Relaxed structures from a DFT study of the fcc Cu(111) / Al4-terminated Pnma Al3Ni(011) junction

They can include metastable forms and reference structures, such as a clean host or a free molecule. Learned potentials proposed many of the starting structures, and made any amorphous part.

The stack (Al72Cu100Ni24), relaxed in r2SCAN under constraints:
196
Lattice="8.7417 0 0 0 12.9047 0 0 0 34" pbc="T T F"
Cu 1.314 0 6.5
Cu 5.685 0 6.5
Cu 3.499 1.29 6.5
Cu 7.87 1.29 6.5
Cu 1.314 2.581 6.5
Cu 5.685 2.581 6.5
Cu 3.499 3.871 6.5
Cu 7.87 3.871 6.5
Cu 1.314 5.162 6.5
Cu 5.685 5.162 6.5
Cu 3.499 6.452 6.5
Cu 7.87 6.452 6.5
Cu 1.314 7.743 6.5
Cu 5.685 7.743 6.5
Cu 3.499 9.033 6.5
Cu 7.87 9.033 6.5
Cu 1.314 10.324 6.5
Cu 5.685 10.324 6.5
Cu 3.499 11.614 6.5
Cu 7.87 11.614 6.5
Cu 2.799 0 8.551
Cu 7.17 0 8.551
Cu 0.614 1.29 8.551
Cu 4.985 1.29 8.551
Cu 2.799 2.581 8.551
Cu 7.17 2.581 8.551
Cu 0.614 3.871 8.551
Cu 4.985 3.871 8.551
Cu 2.799 5.162 8.551
Cu 7.17 5.162 8.551
Cu 0.614 6.452 8.551
Cu 4.985 6.452 8.551
Cu 2.799 7.743 8.551
Cu 7.17 7.743 8.551
Cu 0.614 9.033 8.551
Cu 4.985 9.033 8.551
Cu 2.799 10.324 8.551
Cu 7.17 10.324 8.551
Cu 0.614 11.614 8.551
Cu 4.985 11.614 8.551
Cu 4.279 0.006 10.594
Cu 8.654 0.016 10.595
Cu 2.091 1.309 10.611
Cu 6.462 1.29 10.612
Cu 4.284 2.581 10.596
Cu 8.65 2.59 10.594
Cu 2.089 3.88 10.597
Cu 6.473 3.857 10.598
Cu 4.306 5.152 10.565
Cu 8.658 5.162 10.611
Cu 2.1 6.437 10.586
Cu 6.47 6.463 10.596
Cu 8.652 7.738 10.58
Cu 4.281 7.763 10.58
Cu 2.099 9.036 10.596
Cu 6.472 9.065 10.584
Cu 4.287 10.338 10.61
Cu 8.676 10.349 10.565
Cu 2.102 11.644 10.596
Cu 6.458 11.621 10.597
Cu 3.573 1.286 12.646
Cu 7.944 1.319 12.643
Cu 3.583 3.9 12.603
Cu 5.809 5.139 12.627
Cu 3.631 6.42 12.565
Cu 1.4 7.694 12.607
Cu 5.773 7.81 12.602
Cu 8.004 9.085 12.565
Cu 1.44 10.366 12.627
Cu 7.955 11.606 12.601
Cu 1.365 0.033 12.681
Cu 1.362 2.611 12.665
Cu 5.735 2.569 12.688
Cu 7.95 3.877 12.669
Cu 1.394 5.186 12.714
Cu 7.967 6.443 12.659
Cu 3.598 9.062 12.659
Cu 5.767 10.318 12.715
Cu 3.579 11.629 12.667
Cu 5.733 12.898 12.663
Cu 2.97 7.648 14.53
Cu 7.339 7.866 14.53
Cu 2.9 2.663 14.579
Cu 5.194 6.513 14.559
Cu 0.827 9.006 14.56
Cu 7.276 12.855 14.573
Cu 2.817 0 14.725
Cu 7.186 2.61 14.735
Cu 5.04 3.915 14.713
Cu 2.888 5.164 14.727
Cu 7.269 10.351 14.73
Cu 0.674 11.606 14.711
Cu 0.637 1.322 14.834
Cu 0.701 3.958 14.78
Cu 7.265 5.187 14.77
Cu 2.9 10.33 14.774
Cu 5.083 11.563 14.771
Cu 5.002 1.293 14.854
Cu 0.694 6.523 15.105
Cu 5.069 9.003 15.067
Al 6.74 0.843 16.649
Al 2.373 1.727 16.645
Al 4.026 6.236 16.603
Al 6.65 7.016 16.618
Al 2.274 8.46 16.623
Al 8.385 9.236 16.601
Al 8.608 2.826 16.769
Al 4.226 12.646 16.766
Ni 3.744 3.765 16.894
Ni 8.114 11.709 16.896
Al 6.124 3.991 16.989
Al 1.749 11.479 16.988
Al 1.738 4.987 17.104
Ni 8.162 5.197 17.051
Ni 3.787 10.273 17.056
Al 6.103 10.495 17.102
Al 0.386 7.126 18.135
Al 4.76 8.345 18.134
Al 0.382 0.597 18.19
Al 4.752 1.97 18.189
Ni 2.784 0.482 18.629
Ni 7.154 2.084 18.629
Ni 2.758 6.964 18.57
Ni 7.13 8.508 18.569
Al 4.188 4.945 18.973
Al 8.558 10.526 18.973
Al 2.33 2.864 19.103
Al 8.539 4.074 19.1
Al 6.749 6.154 19.142
Al 2.38 9.32 19.145
Al 4.172 11.4 19.101
Al 6.704 12.609 19.106
Al 5.948 2.957 20.504
Al 1.561 6.076 20.477
Al 5.931 9.397 20.477
Al 1.576 12.517 20.504
Al 4.16 0.779 20.582
Al 8.529 1.792 20.583
Al 4.142 7.216 20.56
Al 8.511 8.259 20.56
Ni 1.185 3.739 21.04
Ni 5.546 5.282 21.013
Ni 1.175 10.191 21.013
Ni 5.557 11.734 21.041
Al 3.56 3.993 21.456
Al 7.931 5.032 21.511
Al 3.56 10.443 21.512
Al 7.931 11.481 21.456
Al 6.542 0.775 22.159
Al 2.171 1.795 22.159
Al 6.542 7.227 22.159
Al 2.171 8.247 22.159
Ni 0.175 0.51 22.6
Ni 4.546 2.059 22.6
Ni 0.175 6.963 22.6
Ni 4.546 8.512 22.6
Al 5.962 4.002 23.049
Al 1.591 5.02 23.049
Al 5.962 10.455 23.049
Al 1.591 11.472 23.049
Al 8.548 2.85 23.164
Al 4.177 6.172 23.164
Al 8.548 9.302 23.164
Al 4.177 12.625 23.164
Al 3.32 2.946 24.492
Al 7.691 6.076 24.492
Al 3.32 9.398 24.492
Al 7.691 12.528 24.492
Al 1.535 0.776 24.607
Al 5.906 1.793 24.607
Al 1.535 7.229 24.607
Al 5.906 8.246 24.607
Ni 7.321 3.737 25.056
Ni 2.95 5.285 25.056
Ni 7.321 10.189 25.056
Ni 2.95 11.738 25.056
Al 0.955 4.001 25.497
Al 5.326 5.021 25.497
Al 0.955 10.453 25.497
Al 5.326 11.473 25.497
Al 3.928 0.775 26.181
Al 8.299 1.795 26.181
Al 3.928 7.227 26.181
Al 8.299 8.247 26.181
Ni 6.303 0.51 26.622
Ni 1.932 2.059 26.622
Ni 6.303 6.963 26.622
Ni 1.932 8.512 26.622
Al 3.348 4.002 27.071
Al 7.718 5.02 27.071
Al 3.348 10.455 27.071
Al 7.718 11.472 27.071
Al 5.934 2.85 27.186
Al 1.563 6.172 27.186
Al 5.934 9.302 27.186
Al 1.563 12.625 27.186

The stack (Al72Cu100Ni24), relaxed in r2SCAN under constraints:
196
Lattice="8.7417 0 0 0 12.9047 0 0 0 34" pbc="T T F"
Cu 1.314 0 6.5
Cu 5.685 0 6.5
Cu 3.499 1.29 6.5
Cu 7.87 1.29 6.5
Cu 1.314 2.581 6.5
Cu 5.685 2.581 6.5
Cu 3.499 3.871 6.5
Cu 7.87 3.871 6.5
Cu 1.314 5.162 6.5
Cu 5.685 5.162 6.5
Cu 3.499 6.452 6.5
Cu 7.87 6.452 6.5
Cu 1.314 7.743 6.5
Cu 5.685 7.743 6.5
Cu 3.499 9.033 6.5
Cu 7.87 9.033 6.5
Cu 1.314 10.324 6.5
Cu 5.685 10.324 6.5
Cu 3.499 11.614 6.5
Cu 7.87 11.614 6.5
Cu 2.799 0 8.551
Cu 7.17 0 8.551
Cu 0.614 1.29 8.551
Cu 4.985 1.29 8.551
Cu 2.799 2.581 8.551
Cu 7.17 2.581 8.551
Cu 0.614 3.871 8.551
Cu 4.985 3.871 8.551
Cu 2.799 5.162 8.551
Cu 7.17 5.162 8.551
Cu 0.614 6.452 8.551
Cu 4.985 6.452 8.551
Cu 2.799 7.743 8.551
Cu 7.17 7.743 8.551
Cu 0.614 9.033 8.551
Cu 4.985 9.033 8.551
Cu 2.799 10.324 8.551
Cu 7.17 10.324 8.551
Cu 0.614 11.614 8.551
Cu 4.985 11.614 8.551
Cu 4.287 0.018 10.579
Cu 8.657 0 10.579
Cu 2.092 1.3 10.607
Cu 6.457 1.288 10.583
Cu 4.266 2.59 10.576
Cu 8.643 2.584 10.587
Cu 2.083 3.885 10.603
Cu 6.468 3.886 10.587
Cu 4.298 5.174 10.582
Cu 8.662 5.179 10.599
Cu 2.102 6.447 10.623
Cu 6.474 6.476 10.62
Cu 4.29 7.745 10.601
Cu 8.668 7.75 10.582
Cu 2.098 9.036 10.589
Cu 6.455 9.039 10.606
Cu 4.273 10.337 10.59
Cu 8.637 10.333 10.576
Cu 2.086 11.634 10.582
Cu 6.46 11.622 10.609
Cu 3.584 1.284 12.645
Cu 7.921 1.264 12.602
Cu 1.356 2.599 12.649
Cu 5.72 2.577 12.588
Cu 3.576 3.909 12.597
Cu 7.974 3.894 12.617
Cu 3.601 9.038 12.623
Cu 7.949 9.024 12.601
Cu 1.349 10.351 12.589
Cu 7.955 11.648 12.644
Cu 3.553 11.668 12.601
Cu 1.381 0.021 12.677
Cu 5.75 0.004 12.679
Cu 1.391 5.145 12.733
Cu 5.804 5.184 12.659
Cu 3.629 6.46 12.655
Cu 8.001 6.47 12.651
Cu 1.432 7.744 12.664
Cu 5.762 7.783 12.727
Cu 5.727 10.329 12.659
Cu 7.186 2.615 14.507
Cu 2.817 10.342 14.509
Cu 2.889 2.595 14.57
Cu 5.062 3.86 14.631
Cu 0.701 9.081 14.642
Cu 7.27 10.349 14.577
Cu 0.564 1.342 14.68
Cu 7.41 5.148 14.712
Cu 2.968 5.248 14.69
Cu 7.34 7.695 14.68
Cu 3.04 7.798 14.719
Cu 4.936 11.61 14.689
Cu 2.839 0.073 14.785
Cu 5.08 1.294 14.814
Cu 0.819 6.485 14.794
Cu 5.192 6.452 14.789
Cu 0.708 11.651 14.806
Cu 7.21 12.873 14.791
Cu 5.24 9.031 15.235
Cu 0.863 3.907 15.259
Al 3.474 3.816 16.619
Al 7.843 9.101 16.619
Al 1.848 1.674 16.657
Al 7.936 2.616 16.691
Al 5.999 4.78 16.677
Al 1.619 8.121 16.688
Al 3.563 10.268 16.691
Al 6.208 11.23 16.665
Ni 6.465 0.741 17.032
Ni 2.036 5.738 16.973
Al 8.425 5.906 17.046
Al 4.054 6.997 17.04
Ni 6.411 7.169 16.963
Ni 2.095 12.157 17.016
Al 4.16 0.378 17.087
Al 8.529 12.516 17.087
Al 5.43 2.597 18.15
Al 1.091 3.859 18.175
Al 5.463 9.041 18.177
Al 1.062 10.31 18.155
Ni 3.072 2.446 18.614
Ni 7.426 4.015 18.598
Ni 3.055 8.887 18.602
Ni 7.443 10.459 18.618
Al 6.012 6.027 19.038
Al 1.644 6.877 19.046
Al 1.666 0.461 19.05
Al 3.478 4.815 19.117
Al 7.852 8.086 19.114
Al 6.035 12.441 19.058
Al 7.829 1.648 19.171
Al 3.46 11.254 19.17
Al 4.273 1.556 20.497
Al 8.631 4.893 20.494
Al 4.259 8.009 20.495
Al 8.645 11.347 20.499
Al 1.689 2.713 20.583
Al 6.05 3.74 20.576
Al 1.681 9.161 20.578
Al 6.058 10.185 20.584
Ni 0.29 0.773 21.048
Ni 4.648 5.68 21.031
Ni 0.278 7.223 21.032
Ni 4.66 12.129 21.049
Al 6.646 0.516 21.501
Al 2.271 5.932 21.49
Al 6.642 6.968 21.487
Al 2.276 12.386 21.498
Al 8.034 2.714 22.168
Al 3.663 3.735 22.168
Al 8.034 9.167 22.168
Al 3.663 10.187 22.168
Ni 5.659 2.45 22.609
Ni 1.288 3.999 22.609
Ni 5.659 8.902 22.609
Ni 1.288 10.451 22.609
Al 4.243 0.507 23.058
Al 8.614 5.942 23.058
Al 4.243 6.959 23.058
Al 8.614 12.394 23.058
Al 1.658 1.66 23.173
Al 6.028 4.789 23.173
Al 1.658 8.112 23.173
Al 6.028 11.242 23.173
Al 6.885 1.563 24.501
Al 2.514 4.886 24.501
Al 6.885 8.016 24.501
Al 2.514 11.338 24.501
Al 4.299 2.716 24.617
Al 8.67 3.733 24.617
Al 4.299 9.168 24.617
Al 8.67 10.185 24.617
Ni 2.884 0.773 25.065
Ni 7.255 5.676 25.065
Ni 2.884 7.225 25.065
Ni 7.255 12.129 25.065
Al 0.508 0.508 25.507
Al 4.879 5.94 25.507
Al 0.508 6.961 25.507
Al 4.879 12.393 25.507
Al 1.907 2.714 26.19
Al 6.277 3.735 26.19
Al 1.907 9.167 26.19
Al 6.277 10.187 26.19
Ni 8.273 2.45 26.631
Ni 3.902 3.999 26.631
Ni 8.273 8.902 26.631
Ni 3.902 10.451 26.631
Al 6.857 0.507 27.08
Al 2.487 5.942 27.08
Al 6.857 6.959 27.08
Al 2.487 12.394 27.08
Al 4.272 1.66 27.196
Al 8.642 4.789 27.196
Al 4.272 8.112 27.196
Al 8.642 11.242 27.196

The stack (Al72Cu99Ni24), relaxed in r2SCAN under constraints:
195
Lattice="8.7417 0 0 0 12.9047 0 0 0 34" pbc="T T F"
Cu 1.314 0 6.5
Cu 5.685 0 6.5
Cu 3.499 1.29 6.5
Cu 7.87 1.29 6.5
Cu 1.314 2.581 6.5
Cu 5.685 2.581 6.5
Cu 3.499 3.871 6.5
Cu 7.87 3.871 6.5
Cu 1.314 5.162 6.5
Cu 5.685 5.162 6.5
Cu 3.499 6.452 6.5
Cu 7.87 6.452 6.5
Cu 1.314 7.743 6.5
Cu 5.685 7.743 6.5
Cu 3.499 9.033 6.5
Cu 7.87 9.033 6.5
Cu 1.314 10.324 6.5
Cu 5.685 10.324 6.5
Cu 3.499 11.614 6.5
Cu 7.87 11.614 6.5
Cu 2.799 0 8.551
Cu 7.17 0 8.551
Cu 0.614 1.29 8.551
Cu 4.985 1.29 8.551
Cu 2.799 2.581 8.551
Cu 7.17 2.581 8.551
Cu 0.614 3.871 8.551
Cu 4.985 3.871 8.551
Cu 2.799 5.162 8.551
Cu 7.17 5.162 8.551
Cu 0.614 6.452 8.551
Cu 4.985 6.452 8.551
Cu 2.799 7.743 8.551
Cu 7.17 7.743 8.551
Cu 0.614 9.033 8.551
Cu 4.985 9.033 8.551
Cu 2.799 10.324 8.551
Cu 7.17 10.324 8.551
Cu 0.614 11.614 8.551
Cu 4.985 11.614 8.551
Cu 4.3 0.001 10.582
Cu 8.658 0.026 10.632
Cu 2.095 1.292 10.613
Cu 6.484 1.306 10.596
Cu 4.284 2.588 10.591
Cu 8.658 2.588 10.633
Cu 2.102 3.862 10.595
Cu 6.477 3.881 10.591
Cu 8.658 5.146 10.586
Cu 4.278 5.175 10.59
Cu 2.102 6.442 10.597
Cu 6.483 6.442 10.564
Cu 4.278 7.733 10.591
Cu 8.653 7.742 10.593
Cu 2.095 9.034 10.583
Cu 6.469 9.044 10.576
Cu 4.277 10.328 10.597
Cu 8.672 10.336 10.582
Cu 6.496 11.614 10.576
Cu 2.11 11.65 10.606
Cu 3.598 1.267 12.62
Cu 5.774 2.612 12.617
Cu 3.579 3.896 12.636
Cu 1.391 5.131 12.632
Cu 5.758 5.178 12.619
Cu 7.968 6.414 12.62
Cu 1.405 7.72 12.627
Cu 5.803 7.698 12.56
Cu 3.574 8.99 12.62
Cu 7.952 9.062 12.612
Cu 1.46 10.356 12.607
Cu 5.794 10.365 12.614
Cu 5.828 12.891 12.594
Cu 1.39 0.03 12.74
Cu 7.953 1.357 12.739
Cu 1.403 2.57 12.685
Cu 7.918 3.873 12.708
Cu 3.551 6.462 12.706
Cu 3.628 11.646 12.67
Cu 8.012 11.586 12.656
Cu 5.191 8.99 14.474
Cu 5.146 1.264 14.559
Cu 2.94 2.53 14.647
Cu 5.072 3.927 14.644
Cu 7.329 7.765 14.604
Cu 0.754 9.066 14.552
Cu 3.071 10.295 14.647
Cu 7.408 12.863 14.641
Cu 0.632 3.845 14.716
Cu 0.696 6.395 14.659
Cu 5.022 6.471 14.692
Cu 2.846 5.155 14.758
Cu 7.21 5.171 14.755
Cu 7.279 10.319 14.806
Cu 0.793 11.552 14.785
Cu 5.158 11.646 14.771
Cu 2.925 12.897 14.803
Al 0.737 1.278 15.087
Cu 2.818 7.739 15.182
Cu 7.193 2.571 15.325
Al 6.261 0.406 16.634
Al 4.605 2.544 16.583
Al 6.411 6.875 16.649
Al 0.2 7.84 16.583
Al 1.826 10.013 16.636
Al 2.06 3.544 16.659
Al 4.461 9.063 16.65
Ni 6.01 4.485 16.929
Ni 1.645 5.929 16.932
Al 8.368 4.67 17.002
Al 3.993 5.743 17.009
Ni 5.932 10.923 17.015
Ni 1.534 12.476 16.965
Al 8.251 11.25 17.056
Al 3.867 12.08 17.056
Al 2.606 1.368 18.104
Al 7.027 2.579 18.07
Al 2.583 7.803 18.129
Al 6.977 9.062 18.111
Ni 0.652 2.79 18.531
Ni 4.982 1.191 18.559
Ni 4.985 7.659 18.553
Ni 0.598 9.213 18.57
Al 0.131 0.459 18.938
Al 2.058 4.791 18.998
Al 6.403 5.643 18.996
Al 1.96 11.233 19.002
Al 6.379 12.117 19.024
Al 4.619 3.561 19.068
Al 0.208 6.843 19.074
Al 4.569 10.026 19.123
Al 3.785 0.326 20.448
Al 8.173 3.656 20.423
Al 3.788 6.777 20.447
Al 8.152 10.117 20.449
Al 6.374 1.488 20.52
Al 1.998 2.51 20.523
Al 6.373 7.926 20.526
Al 1.992 8.961 20.53
Ni 3.414 4.443 20.973
Ni 7.777 5.985 20.978
Ni 3.378 10.907 20.992
Ni 7.775 12.452 20.978
Al 5.787 4.699 21.439
Al 1.414 5.732 21.439
Al 1.394 12.206 21.432
Al 5.778 11.159 21.455
Al 0.018 1.484 22.112
Al 4.388 2.504 22.112
Al 0.018 7.936 22.112
Al 4.388 8.956 22.112
Ni 2.393 1.219 22.553
Ni 6.764 2.768 22.553
Ni 2.393 7.672 22.553
Ni 6.764 9.221 22.553
Al 8.179 4.711 23.002
Al 3.808 5.729 23.002
Al 8.179 11.164 23.002
Al 3.808 12.181 23.002
Al 6.394 0.429 23.118
Al 2.023 3.559 23.118
Al 6.394 6.881 23.118
Al 2.023 10.011 23.118
Al 1.167 0.332 24.445
Al 5.538 3.655 24.445
Al 1.167 6.785 24.445
Al 5.538 10.107 24.445
Al 3.753 1.485 24.561
Al 8.124 2.502 24.561
Al 3.753 7.937 24.561
Al 8.124 8.955 24.561
Ni 0.797 4.445 25.01
Ni 5.168 5.994 25.01
Ni 0.797 10.898 25.01
Ni 5.168 12.447 25.01
Al 3.173 4.71 25.451
Al 7.544 5.73 25.451
Al 3.173 11.162 25.451
Al 7.544 12.182 25.451
Al 6.145 1.484 26.134
Al 1.774 2.504 26.134
Al 6.145 7.936 26.134
Al 1.774 8.956 26.134
Ni 8.521 1.219 26.576
Ni 4.15 2.768 26.576
Ni 8.521 7.672 26.576
Ni 4.15 9.221 26.576
Al 5.565 4.711 27.024
Al 1.194 5.729 27.024
Al 5.565 11.164 27.024
Al 1.194 12.181 27.024
Al 3.78 0.429 27.14
Al 8.151 3.559 27.14
Al 3.78 6.881 27.14
Al 8.151 10.011 27.14

The stack (Al72Cu96Ni24), relaxed in r2SCAN under constraints:
192
Lattice="8.7417 0 0 0 12.9047 0 0 0 34" pbc="T T F"
Cu 1.314 0 6.5
Cu 5.685 0 6.5
Cu 3.499 1.29 6.5
Cu 7.87 1.29 6.5
Cu 1.314 2.581 6.5
Cu 5.685 2.581 6.5
Cu 3.499 3.871 6.5
Cu 7.87 3.871 6.5
Cu 1.314 5.162 6.5
Cu 5.685 5.162 6.5
Cu 3.499 6.452 6.5
Cu 7.87 6.452 6.5
Cu 1.314 7.743 6.5
Cu 5.685 7.743 6.5
Cu 3.499 9.033 6.5
Cu 7.87 9.033 6.5
Cu 1.314 10.324 6.5
Cu 5.685 10.324 6.5
Cu 3.499 11.614 6.5
Cu 7.87 11.614 6.5
Cu 2.799 0 8.551
Cu 7.17 0 8.551
Cu 0.614 1.29 8.551
Cu 4.985 1.29 8.551
Cu 2.799 2.581 8.551
Cu 7.17 2.581 8.551
Cu 0.614 3.871 8.551
Cu 4.985 3.871 8.551
Cu 2.799 5.162 8.551
Cu 7.17 5.162 8.551
Cu 0.614 6.452 8.551
Cu 4.985 6.452 8.551
Cu 2.799 7.743 8.551
Cu 7.17 7.743 8.551
Cu 0.614 9.033 8.551
Cu 4.985 9.033 8.551
Cu 2.799 10.324 8.551
Cu 7.17 10.324 8.551
Cu 0.614 11.614 8.551
Cu 4.985 11.614 8.551
Cu 8.672 0.037 10.575
Cu 2.116 1.279 10.565
Cu 6.451 1.321 10.637
Cu 4.29 2.584 10.629
Cu 8.65 2.594 10.568
Cu 2.111 3.889 10.576
Cu 6.452 3.856 10.643
Cu 4.284 5.178 10.588
Cu 8.646 5.156 10.582
Cu 6.456 6.438 10.578
Cu 2.085 6.482 10.577
Cu 8.656 7.742 10.589
Cu 4.275 7.763 10.581
Cu 6.482 9.029 10.577
Cu 2.081 9.065 10.642
Cu 4.281 10.326 10.568
Cu 8.66 10.335 10.628
Cu 2.08 11.597 10.637
Cu 6.488 11.641 10.564
Cu 4.3 12.882 10.576
Cu 1.408 2.56 12.54
Cu 5.779 10.361 12.54
Cu 3.624 1.204 12.591
Cu 7.952 1.355 12.63
Cu 7.946 3.846 12.643
Cu 3.592 3.905 12.641
Cu 1.387 5.198 12.599
Cu 7.937 6.436 12.6
Cu 3.565 6.484 12.6
Cu 5.757 7.722 12.6
Cu 7.961 9.017 12.641
Cu 3.576 9.074 12.639
Cu 3.581 11.566 12.633
Cu 7.997 11.716 12.589
Cu 1.406 0.006 12.668
Cu 5.778 0.01 12.667
Cu 5.746 5.131 12.679
Cu 1.375 7.79 12.678
Cu 5.743 2.576 12.912
Cu 1.371 10.342 12.914
Cu 2.901 2.443 14.472
Cu 7.273 10.485 14.474
Cu 0.765 3.802 14.567
Cu 2.845 5.265 14.64
Cu 7.214 7.662 14.64
Cu 5.135 9.126 14.568
Cu 7.198 0.195 14.675
Cu 0.707 1.345 14.689
Cu 7.259 5.104 14.657
Cu 5.053 6.408 14.675
Cu 0.682 6.518 14.675
Cu 2.887 7.825 14.654
Cu 5.08 11.586 14.689
Cu 2.828 12.735 14.675
Al 4.929 1.191 15.064
Cu 5.001 3.831 15.095
Cu 0.63 9.093 15.095
Al 0.56 11.738 15.057
Al 7.296 2.689 15.647
Al 2.929 10.235 15.645
Al 2.643 3.68 16.449
Al 7.019 9.242 16.449
Al 0.135 4.921 16.54
Al 4.506 8 16.537
Ni 8.396 0.725 16.766
Ni 4.024 12.195 16.767
Al 2.117 0.706 16.898
Ni 3.971 5.653 16.857
Al 6.343 5.886 16.927
Al 1.971 7.033 16.924
Ni 8.342 7.266 16.857
Al 6.488 12.21 16.893
Al 5.049 3.553 17.726
Al 0.677 9.358 17.733
Al 0.604 2.615 17.889
Al 4.975 10.303 17.887
Ni 7.376 3.968 18.261
Ni 3.006 8.951 18.259
Ni 2.94 2.489 18.453
Ni 7.311 10.432 18.453
Al 4.445 0.593 18.647
Al 0.074 12.326 18.647
Al 6.976 1.594 18.715
Al 2.607 11.325 18.714
Al 2.613 4.823 18.885
Al 8.733 6.025 18.854
Al 4.364 6.895 18.854
Al 6.982 8.097 18.884
Al 6.148 4.892 20.149
Al 1.778 8.03 20.151
Al 1.773 1.548 20.252
Al 4.384 2.715 20.315
Al 8.739 3.735 20.295
Al 4.368 9.188 20.293
Al 0.01 10.209 20.318
Al 6.145 11.372 20.252
Ni 5.778 0.781 20.737
Ni 1.408 12.139 20.736
Ni 1.393 5.698 20.773
Ni 5.764 7.222 20.774
Al 8.145 0.511 21.151
Al 3.774 12.408 21.15
Al 3.773 5.942 21.258
Al 8.144 6.978 21.257
Al 6.754 2.724 21.885
Al 2.383 3.744 21.885
Al 6.754 9.176 21.885
Al 2.383 10.196 21.885
Ni 0.387 2.459 22.326
Ni 4.758 4.008 22.326
Ni 0.387 8.912 22.326
Ni 4.758 10.46 22.326
Al 1.803 0.516 22.774
Al 6.174 5.951 22.774
Al 1.803 6.969 22.774
Al 6.174 12.404 22.774
Al 4.389 1.669 22.89
Al 0.018 4.799 22.89
Al 4.389 8.121 22.89
Al 0.018 11.251 22.89
Al 7.903 1.572 24.218
Al 3.532 4.895 24.218
Al 7.903 8.025 24.218
Al 3.532 11.347 24.218
Al 1.747 2.725 24.333
Al 6.118 3.742 24.333
Al 1.747 9.177 24.333
Al 6.118 10.195 24.333
Ni 3.163 0.782 24.782
Ni 7.533 5.685 24.782
Ni 3.163 7.234 24.782
Ni 7.533 12.138 24.782
Al 5.538 0.518 25.223
Al 1.167 5.95 25.223
Al 5.538 6.97 25.223
Al 1.167 12.402 25.223
Al 4.14 2.724 25.907
Al 8.511 3.744 25.907
Al 4.14 9.176 25.907
Al 8.511 10.196 25.907
Ni 6.515 2.459 26.348
Ni 2.144 4.008 26.348
Ni 6.515 8.912 26.348
Ni 2.144 10.46 26.348
Al 7.931 0.516 26.797
Al 3.56 5.951 26.797
Al 7.931 6.969 26.797
Al 3.56 12.404 26.797
Al 1.775 1.669 26.912
Al 6.146 4.799 26.912
Al 1.775 8.121 26.912
Al 6.146 11.251 26.912
